Relaxed structures from a DFT study of an As vacancy near the interface of Al2O3 on cation-terminated In0.5Ga0.5As(001)

They can include metastable forms and reference structures, such as a clean host or a free molecule. Learned potentials proposed many of the starting structures, and made any amorphous part.

A periodic cell (Al58As47Ga28H2In28O98, charge +3), relaxed in HSE06:
261
Lattice="11.849 0 0 0 11.7451 0 0.4268 0.5867 31.418" pbc="T T T"
O 7.924 10.753 0.178
In 11.421 6.747 0.257
In 6.147 0.162 0.463
Ga 2.664 3.538 0.74
Ga 8.979 9.362 0.843
Ga 2.939 9.213 0.888
H 6.499 1.752 1.176
As 4.584 4.827 1.507
As 10.343 4.7 1.584
As 7.597 7.481 1.734
As 1.582 7.469 1.813
As 1.702 1.623 1.862
As 10.658 10.767 1.875
As 4.511 10.613 2.013
In 11.89 3.176 3.158
Ga 8.935 6.046 3.207
Ga 3.08 6.076 3.234
In 5.742 3.333 3.284
In 6.003 8.896 3.283
Ga 3.064 0.249 3.428
In 0.116 9.039 3.352
Ga 9.399 11.669 3.668
As 7.623 4.524 4.64
As 1.703 4.579 4.643
As 4.385 7.52 4.748
As 10.337 7.492 4.686
As 7.633 10.393 4.731
As 4.462 1.691 4.798
As 10.379 1.795 4.794
As 1.716 10.482 4.808
In 6.094 0.187 6.237
Ga 3.048 3.175 6.225
In 6.035 6.035 6.174
In 0.133 6.076 6.169
Ga 9.004 8.94 6.228
In 0.132 0.235 6.265
Ga 8.957 3.161 6.277
Ga 3.068 9.022 6.263
As 10.371 4.632 7.647
As 10.348 10.473 7.636
As 1.712 1.714 7.691
As 7.628 1.68 7.702
As 4.43 4.619 7.654
As 7.602 7.52 7.653
As 1.686 7.552 7.662
As 4.458 10.489 7.667
Ga 3.086 0.221 9.144
Ga 3.069 6.096 9.127
Ga 9.005 6.091 9.13
In 11.935 9.025 9.145
Ga 9.011 0.193 9.153
In 6.016 3.165 9.165
In 11.938 3.163 9.171
In 6.025 9.01 9.161
As 4.432 1.692 10.599
As 10.367 1.664 10.607
As 1.683 4.67 10.58
As 7.633 4.651 10.581
As 4.438 7.523 10.596
As 10.361 7.54 10.596
As 1.678 10.514 10.566
As 7.63 10.484 10.589
Ga 3.048 3.197 12.025
Ga 9.006 3.187 12.043
Ga 3.025 9.006 11.999
In 6.076 0.258 12.064
In 6.068 6.107 12.114
In 11.965 6.112 12.122
Ga 8.981 8.998 12.059
In 11.966 11.96 12.116
As 4.416 10.475 13.37
As 1.67 1.796 13.498
As 7.64 1.781 13.506
As 4.432 4.623 13.499
As 10.334 10.451 13.506
As 10.377 4.612 13.551
As 1.679 7.625 13.565
As 7.663 7.563 13.592
Ga 3.098 11.998 14.763
Ga 3.076 6.103 14.945
In 6.003 9.119 14.917
Ga 9.011 12.008 14.9
In 5.985 3.173 15.028
In 11.948 3.203 15.118
Ga 9.038 6.043 15.074
In 11.827 8.98 15.087
As 1.622 10.694 16.21
As 4.517 1.46 16.343
As 7.471 10.752 16.308
As 4.515 7.546 16.385
As 10.384 1.572 16.486
As 7.657 4.535 16.523
As 1.779 4.702 16.485
As 10.398 7.423 16.678
Ga 2.918 9.047 17.414
Ga 8.773 9.098 17.497
Ga 3.087 2.912 17.633
In 6.441 6.439 17.793
In 0.449 0.5 17.999
Ga 8.888 2.812 17.995
O 1.534 8.009 18.147
In 6.105 0.392 18.281
In 0.514 6.197 18.289
O 7.386 8.162 18.383
O 1.633 2.135 18.58
O 7.854 1.502 18.919
O 4.352 3.355 18.94
H 9.668 3.7 19.006
O 2.837 10.028 19.077
O 8.768 10.159 19.109
O 3.389 6.046 19.51
O 4.367 0.723 19.594
Al 1.368 8.994 19.579
Al 7.236 9.309 19.739
O 5.752 10.276 19.654
O 0.746 4.644 19.75
Al 4.592 4.862 19.782
O 6.088 5.845 19.781
O 11.521 9.355 19.825
O 11.677 11.774 19.915
Al 1.182 2.979 20.061
Al 10.211 10.652 20.105
Al 4.061 10.809 20.127
O 11.83 6.989 20.458
Al 4.404 2.275 20.559
Al 8.051 1.505 20.734
O 11.505 2.515 20.821
O 6.308 2.241 20.892
O 2.3 8.352 20.94
Al 3.127 6.845 20.986
O 9.612 0.513 21.091
O 2.633 2.964 21.075
Al 0.501 5.542 21.227
O 7.222 8.237 21.186
Al 6.234 6.737 21.337
Al 11.037 8.364 21.321
O 4.784 4.059 21.373
O 9.625 9.574 21.411
O 8.607 3.127 21.483
Al 11.468 0.841 21.572
O 3.216 10.662 21.783
Al 10.335 3.307 21.923
Al 6.753 3.728 21.883
O 7.39 11.979 21.923
O 2.159 5.695 21.992
O 4.588 6.951 21.974
O 4.34 1.246 22.163
O 11.001 4.935 22.21
O 6.972 5.474 22.345
O 1.276 0.962 22.367
Al 3.118 4.112 22.414
Al 2.185 9.29 22.447
O 9.917 7.417 22.452
Al 8.523 8.586 22.479
O 0.368 9.069 22.509
Al 6.024 1.15 22.575
Al 9.028 11.523 22.779
Al 2.906 12.155 22.784
O 10.91 11.482 23.002
O 11.043 2.406 23.277
O 6.562 2.752 23.342
Al 10.311 6.047 23.447
O 1.652 3.779 23.585
O 2.93 8.144 23.606
Al 1.049 2.107 23.748
O 4.183 4.785 23.706
O 8.581 9.999 23.655
Al 3.858 6.604 23.754
O 7.633 7.722 23.834
Al 11.828 10.245 23.787
O 8.899 1.193 23.94
Al 7.321 6.016 24.024
O 1.8 10.351 24.055
O 8.99 5.215 24.241
O 2.832 1.302 24.344
O 6.209 0.529 24.362
O 11.759 6.392 24.432
Al 7.398 1.823 24.549
Al 1.211 5.154 24.656
O 5.295 6.846 24.743
Al 10.354 1.746 24.891
Al 2.407 8.995 25.06
Al 8.203 8.982 25.077
O 12.134 1.526 25.225
Al 5.073 4.689 25.235
O 6.827 4.829 25.245
O 2.637 6.027 25.202
O 11.033 9.587 25.219
O 6.381 9.596 25.39
O 9.48 7.621 25.579
Al 8.578 4.187 25.705
Al 11.4 7.792 25.683
Al 3.735 1.478 25.842
O 10.282 3.421 25.838
Al 6.133 11.286 25.81
Al 5.404 8.216 25.86
O 7.879 2.555 26.026
O 4.586 3.08 26.021
O 1.247 8.349 26.198
O 3.731 8.808 26.2
O 9.807 0.553 26.27
O 1.096 4.373 26.265
O 4.644 11.858 26.542
O 8.606 9.761 26.685
Al 10.306 10.549 26.656
Al 0.759 1.072 26.806
Al 2.63 5.268 26.899
O 4.522 5.394 26.901
O 12.127 11.199 27.032
O 2.437 1.458 27.122
Al 11.523 3.709 27.086
O 11.12 6.57 27.06
Al 9.355 6.71 27.066
O 6.545 7.564 27.11
O 7.013 12.072 27.199
Al 8.511 1.328 27.336
O 8.674 5.113 27.252
Al 2.609 8.163 27.56
Al 4.782 3.681 27.768
O 11.632 2.116 27.874
O 1.923 6.539 27.96
Al 7.627 8.943 28.017
Al 5.576 6.384 28.105
O 10.824 9.504 28.208
O 3.01 4.017 28.26
Al 5.534 12.001 28.338
Al 12.119 6.272 28.433
O 4.166 7.622 28.4
O 4.866 2.086 28.519
O 8.759 2.715 28.501
O 6.202 4.637 28.512
O 8.84 7.545 28.477
O 6.043 9.829 28.475
Al 7.955 4.237 28.648
Al 12.231 10.442 28.576
Al 3.191 1.561 28.725
O 12.033 4.516 28.723
O 1.937 9.521 28.706
O 9.303 12.102 28.807
O 3.831 11.699 29.113
Al 10.638 1.433 29.211
Al 9.976 8.55 29.44
Al 5.2 8.612 29.416
Al 1.716 3.868 29.484
O 8.426 9.591 29.545
O 6.177 7.153 29.738
O 11.39 7.191 29.691
O 11.869 11.821 29.683
Al 3.011 10.378 29.806
Al 8.145 11.27 29.813
O 2.039 2.163 29.909
O 6.58 12.114 29.855
O 8.412 4.8 30.35
O 4.164 9.315 30.632
O 10.72 2.443 30.681
O 2.002 4.797 30.93
Ga 9.909 3.975 31.107
O 10.454 8.892 31.164
In 7.152 6.338 31.311
O 2.188 10.857 31.279
In 0.957 0.86 31.366

A periodic cell (Al58As47Ga28H2In28O98, charge +2, net moment 1 μB), relaxed in HSE06:
261
Lattice="11.849 0 0 0 11.7451 0 0.4268 0.5867 31.418" pbc="T T T"
O 7.904 10.75 0.17
In 11.396 6.752 0.283
In 6.078 0.135 0.399
Ga 2.713 3.555 0.751
Ga 2.933 9.195 0.908
Ga 8.961 9.367 0.854
H 6.407 1.752 1.039
As 4.649 4.726 1.625
As 10.32 4.699 1.606
As 7.596 7.478 1.742
As 1.574 7.455 1.835
As 1.731 1.635 1.867
As 10.624 10.797 1.882
As 4.502 10.601 2.024
In 6.173 3.013 3.051
In 0.055 3.183 3.152
Ga 3.131 6.048 3.231
Ga 8.923 6.058 3.255
In 6.025 8.906 3.292
In 0.119 9.078 3.349
Ga 3.109 0.286 3.459
Ga 9.341 11.756 3.646
As 1.712 4.593 4.645
As 4.528 1.783 4.736
As 7.604 4.567 4.686
As 10.346 7.531 4.691
As 7.628 10.429 4.745
As 10.389 1.828 4.809
As 4.388 7.539 4.752
As 1.725 10.514 4.808
In 6.056 0.241 6.208
Ga 3.086 3.182 6.189
In 0.141 6.099 6.157
In 6.034 6.061 6.18
Ga 9.004 8.972 6.227
In 0.139 0.264 6.261
Ga 8.964 3.228 6.268
Ga 3.072 9.044 6.257
As 10.356 10.5 7.638
As 1.736 1.737 7.682
As 7.638 1.702 7.681
As 4.432 4.635 7.656
As 10.393 4.662 7.662
As 7.607 7.549 7.663
As 1.694 7.57 7.663
As 4.467 10.511 7.667
Ga 3.091 0.239 9.134
Ga 9.01 0.223 9.138
In 6.031 3.179 9.146
Ga 3.076 6.109 9.121
Ga 9.013 6.117 9.127
In 11.941 9.044 9.134
In 11.96 3.179 9.16
In 6.034 9.038 9.156
As 4.441 1.712 10.595
As 10.374 1.687 10.601
As 1.693 4.686 10.586
As 7.639 4.668 10.577
As 4.445 7.545 10.594
As 10.369 7.564 10.6
As 1.684 10.531 10.566
As 7.637 10.511 10.591
Ga 3.058 3.211 12.02
Ga 9.012 3.204 12.034
Ga 3.029 9.021 11.992
In 11.966 0.232 12.104
In 6.08 0.28 12.058
In 6.072 6.123 12.103
In 11.969 6.128 12.114
Ga 8.986 9.021 12.053
As 4.421 10.491 13.368
As 1.675 1.808 13.495
As 7.647 1.797 13.507
As 4.439 4.639 13.499
As 10.382 4.628 13.55
As 10.338 10.47 13.508
As 1.685 7.638 13.566
As 7.668 7.577 13.589
Ga 3.099 12.008 14.759
Ga 9.013 0.278 14.899
Ga 3.078 6.114 14.942
In 6.005 9.129 14.91
In 5.99 3.185 15.022
In 11.951 3.213 15.109
Ga 9.04 6.056 15.069
In 11.828 8.991 15.079
As 1.625 10.701 16.21
As 4.519 1.472 16.34
As 7.473 10.759 16.308
As 4.517 7.556 16.384
As 10.386 1.587 16.487
As 7.66 4.545 16.523
As 1.78 4.71 16.485
As 10.401 7.433 16.677
Ga 2.917 9.052 17.413
Ga 8.772 9.103 17.495
Ga 3.085 2.918 17.629
In 6.439 6.444 17.792
In 0.445 0.505 17.992
Ga 8.889 2.824 17.995
O 1.537 8.01 18.15
In 6.105 0.397 18.273
In 0.51 6.199 18.288
O 7.389 8.163 18.385
O 1.632 2.137 18.58
O 7.857 1.507 18.916
O 4.351 3.355 18.941
H 9.664 3.707 19.014
O 2.838 10.029 19.08
O 8.769 10.16 19.111
O 3.386 6.043 19.513
O 4.368 0.721 19.592
Al 1.372 8.996 19.581
Al 7.236 9.308 19.742
O 5.751 10.273 19.658
O 0.74 4.641 19.752
Al 4.592 4.861 19.784
O 6.086 5.845 19.782
O 11.525 9.353 19.832
O 11.678 11.773 19.91
Al 1.179 2.978 20.061
Al 10.213 10.648 20.105
Al 4.063 10.808 20.128
O 11.825 6.984 20.459
Al 4.403 2.274 20.556
Al 8.053 1.502 20.73
O 11.504 2.511 20.827
O 6.308 2.237 20.888
O 2.298 8.349 20.943
Al 3.123 6.84 20.99
O 9.614 0.508 21.087
O 2.631 2.96 21.074
Al 0.493 5.537 21.229
O 7.22 8.232 21.187
Al 6.231 6.732 21.341
Al 11.037 8.359 21.325
O 4.782 4.054 21.374
O 9.623 9.567 21.409
O 8.607 3.121 21.485
Al 11.469 0.834 21.57
O 3.214 10.659 21.785
Al 10.333 3.301 21.932
Al 6.751 3.722 21.884
O 7.391 11.971 21.911
O 2.153 5.689 21.992
O 4.584 6.943 21.976
O 4.339 1.241 22.157
O 10.995 4.931 22.215
O 6.967 5.467 22.347
O 1.274 0.959 22.367
Al 3.113 4.106 22.416
O 9.918 7.41 22.454
Al 8.522 8.576 22.479
O 0.367 9.06 22.514
Al 2.184 9.285 22.453
Al 6.024 1.14 22.566
Al 9.03 11.511 22.774
Al 2.905 12.154 22.782
O 10.913 11.468 22.992
O 11.04 2.402 23.286
O 6.561 2.739 23.338
Al 10.302 6.042 23.457
O 1.647 3.771 23.584
O 2.93 8.138 23.607
O 4.179 4.776 23.708
O 8.581 9.99 23.653
Al 1.044 2.099 23.754
Al 3.855 6.595 23.761
O 7.638 7.71 23.832
Al 11.825 10.236 23.793
O 8.903 1.179 23.931
Al 7.308 6.008 24.032
O 1.798 10.341 24.059
O 8.981 5.205 24.246
O 6.21 0.512 24.341
O 2.828 1.298 24.341
O 11.755 6.384 24.436
Al 7.399 1.806 24.54
Al 1.206 5.145 24.66
O 5.3 6.842 24.735
Al 10.346 1.741 24.903
Al 2.404 8.984 25.064
Al 8.204 8.97 25.078
O 12.129 1.509 25.228
Al 5.066 4.668 25.24
O 6.819 4.815 25.247
O 2.631 6.021 25.199
O 11.029 9.579 25.223
O 6.378 9.578 25.378
O 9.483 7.605 25.58
Al 8.572 4.177 25.717
Al 11.397 7.781 25.694
Al 3.727 1.465 25.844
O 10.283 3.418 25.849
Al 6.13 11.269 25.788
Al 5.404 8.203 25.866
O 7.885 2.541 26.008
O 4.581 3.064 26.018
O 1.243 8.341 26.2
O 3.728 8.792 26.202
O 9.801 0.543 26.268
O 1.097 4.359 26.263
O 4.635 11.833 26.517
O 8.602 9.748 26.682
Al 10.3 10.541 26.667
Al 0.748 1.062 26.814
Al 2.626 5.26 26.904
O 4.514 5.384 26.892
O 12.119 11.19 27.045
O 2.429 1.442 27.12
Al 11.526 3.706 27.1
O 11.12 6.554 27.068
Al 9.354 6.695 27.072
O 6.544 7.541 27.104
O 7.007 12.058 27.165
Al 8.498 1.32 27.338
O 8.662 5.103 27.263
Al 2.606 8.154 27.569
Al 4.772 3.664 27.77
O 11.621 2.107 27.879
O 1.916 6.532 27.959
Al 7.621 8.926 28.017
Al 5.57 6.372 28.113
O 10.819 9.495 28.214
O 3.007 4.007 28.257
Al 5.527 11.963 28.31
O 4.161 7.606 28.403
O 6.023 9.8 28.443
O 4.855 2.06 28.502
O 8.693 2.703 28.495
O 6.179 4.628 28.515
Al 12.116 6.265 28.452
O 8.84 7.539 28.471
Al 12.225 10.432 28.592
Al 3.183 1.536 28.727
Al 7.931 4.235 28.672
O 12.047 4.507 28.727
O 1.931 9.507 28.713
O 9.311 12.098 28.802
O 3.822 11.671 29.096
Al 10.651 1.415 29.234
Al 9.966 8.54 29.449
Al 5.198 8.598 29.42
Al 1.728 3.855 29.499
O 8.418 9.584 29.533
O 6.182 7.146 29.738
O 11.383 7.186 29.703
O 11.874 11.813 29.699
Al 3.008 10.361 29.818
Al 8.154 11.263 29.811
O 6.575 12.062 29.799
O 2.031 2.144 29.904
O 8.374 4.789 30.372
O 4.166 9.304 30.637
O 10.687 2.452 30.678
O 2.045 4.788 30.929
Ga 9.858 3.965 31.15
O 10.445 8.904 31.165
O 2.189 10.846 31.286
In 0.96 0.843 31.406
In 7.04 6.296 31.38

A periodic cell (Al58As47Ga28H2In28O98, charge +1), relaxed in HSE06:
261
Lattice="11.849 0 0 0 11.7451 0 0.4268 0.5867 31.418" pbc="T T T"
In 6.637 5.647 -0.001
In 0.585 0.213 0.073
O 7.956 10.706 0.136
In 6.389 0.549 0.274
In 11.332 6.66 0.345
Ga 3.054 3.234 0.414
Ga 8.977 9.338 0.856
Ga 3.098 9.32 0.954
As 10.147 4.714 1.614
As 4.542 4.858 1.595
As 7.601 7.502 1.773
As 1.65 7.554 1.789
As 1.724 1.757 1.876
As 10.651 10.77 1.887
As 4.687 10.894 1.914
In 0.064 3.414 3.029
Ga 3.117 6.19 3.238
Ga 9.093 6.172 3.242
In 6.062 9.071 3.211
In 0.204 9.106 3.349
Ga 3.097 0.377 3.355
In 5.769 3.576 3.449
Ga 9.475 11.79 3.681
As 1.75 4.671 4.655
As 7.709 4.699 4.731
As 4.447 7.681 4.722
As 7.689 10.512 4.74
As 4.49 1.792 4.81
As 10.466 1.944 4.758
As 10.395 7.65 4.761
As 1.791 10.591 4.794
In 6.126 0.291 6.222
In 0.18 0.353 6.209
Ga 3.082 3.277 6.224
In 0.183 6.162 6.158
In 6.068 6.197 6.176
Ga 3.116 9.121 6.248
Ga 9.007 3.235 6.273
Ga 9.055 9.083 6.254
As 1.744 1.804 7.699
As 7.662 1.768 7.716
As 4.468 4.739 7.655
As 10.412 4.723 7.659
As 1.73 7.646 7.668
As 7.648 7.643 7.683
As 4.495 10.589 7.678
As 10.408 10.61 7.654
Ga 3.112 0.308 9.137
In 6.042 3.263 9.143
Ga 3.096 6.184 9.125
Ga 9.037 6.175 9.124
In 11.968 9.113 9.127
Ga 9.043 0.291 9.157
In 11.966 3.246 9.164
In 6.049 9.106 9.165
As 4.459 1.783 10.599
As 10.393 1.755 10.626
As 1.712 4.746 10.59
As 7.659 4.73 10.589
As 4.464 7.607 10.61
As 10.391 7.627 10.601
As 1.705 10.592 10.576
As 7.661 10.569 10.603
Ga 3.066 3.263 12.025
Ga 9.02 3.26 12.047
Ga 3.038 9.073 12
In 6.089 0.333 12.053
In 11.978 0.28 12.11
In 6.082 6.173 12.109
In 11.979 6.179 12.111
Ga 8.999 9.068 12.058
As 4.433 10.54 13.373
As 7.652 1.842 13.517
As 1.686 1.853 13.508
As 4.448 4.685 13.51
As 10.348 10.515 13.519
As 10.392 4.68 13.561
As 7.68 7.62 13.601
As 1.693 7.68 13.575
Ga 3.102 0.298 14.765
Ga 9.01 0.314 14.906
In 6.004 9.163 14.911
In 5.989 3.218 15.029
Ga 3.077 6.147 14.95
In 11.949 3.249 15.115
Ga 9.044 6.094 15.081
In 11.825 9.018 15.084
As 1.627 10.724 16.214
As 4.52 1.5 16.349
As 7.474 10.783 16.317
As 4.517 7.588 16.39
As 10.38 1.622 16.496
As 7.664 4.568 16.534
As 1.781 4.734 16.498
As 10.404 7.46 16.691
Ga 2.907 9.069 17.42
Ga 8.76 9.115 17.502
Ga 3.07 2.928 17.638
In 6.422 6.452 17.8
In 0.424 0.511 17.991
Ga 8.877 2.84 18.016
O 1.53 8.021 18.157
In 6.096 0.404 18.277
In 0.507 6.204 18.309
O 7.382 8.167 18.391
O 1.614 2.139 18.582
O 7.848 1.514 18.929
O 4.341 3.349 18.949
H 9.643 3.72 19.044
O 2.825 10.036 19.094
O 8.751 10.165 19.12
O 3.354 6.023 19.519
O 4.361 0.714 19.599
Al 1.364 9.005 19.59
O 5.738 10.264 19.67
O 0.709 4.624 19.763
Al 4.573 4.853 19.796
O 6.062 5.843 19.785
Al 7.223 9.303 19.754
O 11.513 9.344 19.842
O 11.654 11.767 19.908
Al 1.155 2.963 20.07
Al 10.197 10.636 20.113
Al 4.056 10.804 20.141
O 11.801 6.963 20.461
Al 4.392 2.266 20.564
Al 8.038 1.488 20.744
O 11.484 2.496 20.849
O 6.296 2.225 20.907
O 2.279 8.339 20.948
Al 3.09 6.822 20.997
O 9.597 0.492 21.103
O 2.612 2.933 21.072
Al 0.456 5.516 21.242
O 7.196 8.216 21.193
Al 11.019 8.341 21.328
O 4.758 4.035 21.38
Al 6.207 6.715 21.352
O 9.602 9.544 21.406
O 8.588 3.102 21.508
Al 11.446 0.813 21.58
O 3.198 10.645 21.795
Al 6.74 3.699 21.914
O 7.374 11.948 21.913
Al 10.313 3.28 21.96
O 2.121 5.668 21.996
O 4.555 6.91 21.973
O 4.327 1.226 22.162
O 10.96 4.915 22.233
O 1.249 0.932 22.368
Al 3.08 4.079 22.416
O 6.935 5.446 22.36
O 9.897 7.389 22.45
Al 8.504 8.553 22.482
O 0.348 9.038 22.517
Al 2.166 9.268 22.467
Al 6.011 1.116 22.581
Al 9.008 11.49 22.79
Al 2.887 12.145 22.777
O 10.891 11.439 23.002
O 11.009 2.375 23.312
O 6.549 2.708 23.365
Al 10.25 6.029 23.476
O 1.609 3.735 23.561
O 2.922 8.115 23.605
O 4.147 4.735 23.711
O 8.561 9.962 23.656
Al 1.016 2.062 23.768
Al 3.825 6.557 23.769
O 7.637 7.677 23.831
Al 11.801 10.202 23.807
O 8.871 1.152 23.952
Al 7.229 5.993 24.06
O 1.772 10.299 24.079
O 6.188 0.47 24.339
O 2.794 1.271 24.337
O 8.935 5.172 24.257
O 11.714 6.358 24.437
Al 7.367 1.764 24.583
Al 1.158 5.112 24.633
O 5.315 6.81 24.684
Al 10.314 1.695 24.934
Al 2.384 8.933 25.076
Al 8.191 8.929 25.081
O 12.097 1.444 25.23
Al 5.03 4.585 25.237
O 2.571 6.003 25.157
O 10.995 9.535 25.224
O 6.779 4.756 25.252
O 6.36 9.523 25.359
O 9.466 7.551 25.588
Al 8.542 4.138 25.714
Al 11.377 7.74 25.716
Al 3.698 1.397 25.847
Al 6.093 11.206 25.777
O 10.25 3.365 25.895
Al 5.393 8.149 25.852
O 4.553 2.996 25.995
O 7.869 2.501 26.057
O 1.064 4.296 26.218
O 1.217 8.314 26.215
O 3.713 8.703 26.202
O 9.754 0.495 26.285
O 4.588 11.746 26.479
O 8.574 9.688 26.686
Al 10.265 10.487 26.68
Al 0.73 0.984 26.809
O 4.427 5.356 26.826
Al 2.57 5.206 26.872
O 2.401 1.368 27.108
Al 11.536 3.63 27.121
O 11.107 6.496 27.077
Al 9.348 6.635 27.079
O 6.502 7.469 27.095
O 12.088 11.12 27.056
O 6.962 12.003 27.141
O 8.613 5.052 27.261
Al 8.432 1.26 27.383
Al 2.593 8.09 27.587
Al 4.685 3.602 27.751
O 11.587 2.007 27.878
O 1.888 6.475 27.936
Al 7.603 8.845 28.026
Al 5.472 6.35 28.113
O 2.95 3.932 28.206
O 10.798 9.416 28.193
Al 5.501 11.905 28.32
O 4.81 1.982 28.439
O 4.126 7.57 28.446
O 6.017 9.727 28.432
O 6.021 4.629 28.461
Al 12.096 6.2 28.478
O 8.825 7.463 28.479
Al 7.741 4.331 28.642
Al 12.236 10.303 28.578
Al 3.144 1.46 28.73
O 8.291 2.667 28.66
O 12.056 4.438 28.699
O 1.941 9.425 28.734
O 9.278 12.077 28.789
O 3.795 11.595 29.064
Al 10.777 1.167 29.258
Al 1.715 3.798 29.511
Al 9.97 8.467 29.464
Al 5.205 8.551 29.455
O 8.42 9.514 29.512
O 6.175 7.092 29.746
O 11.399 7.162 29.712
O 11.951 11.64 29.733
Al 3.005 10.303 29.847
Al 8.125 11.174 29.813
O 6.562 11.989 29.784
O 1.936 2.054 29.855
O 8.117 4.67 30.36
O 10.427 2.223 30.591
Ga 8.697 2.805 30.611
O 4.2 9.289 30.664
O 2.153 4.681 30.915
H 4.556 2.969 31.032
O 10.46 8.882 31.16
O 2.264 10.857 31.326
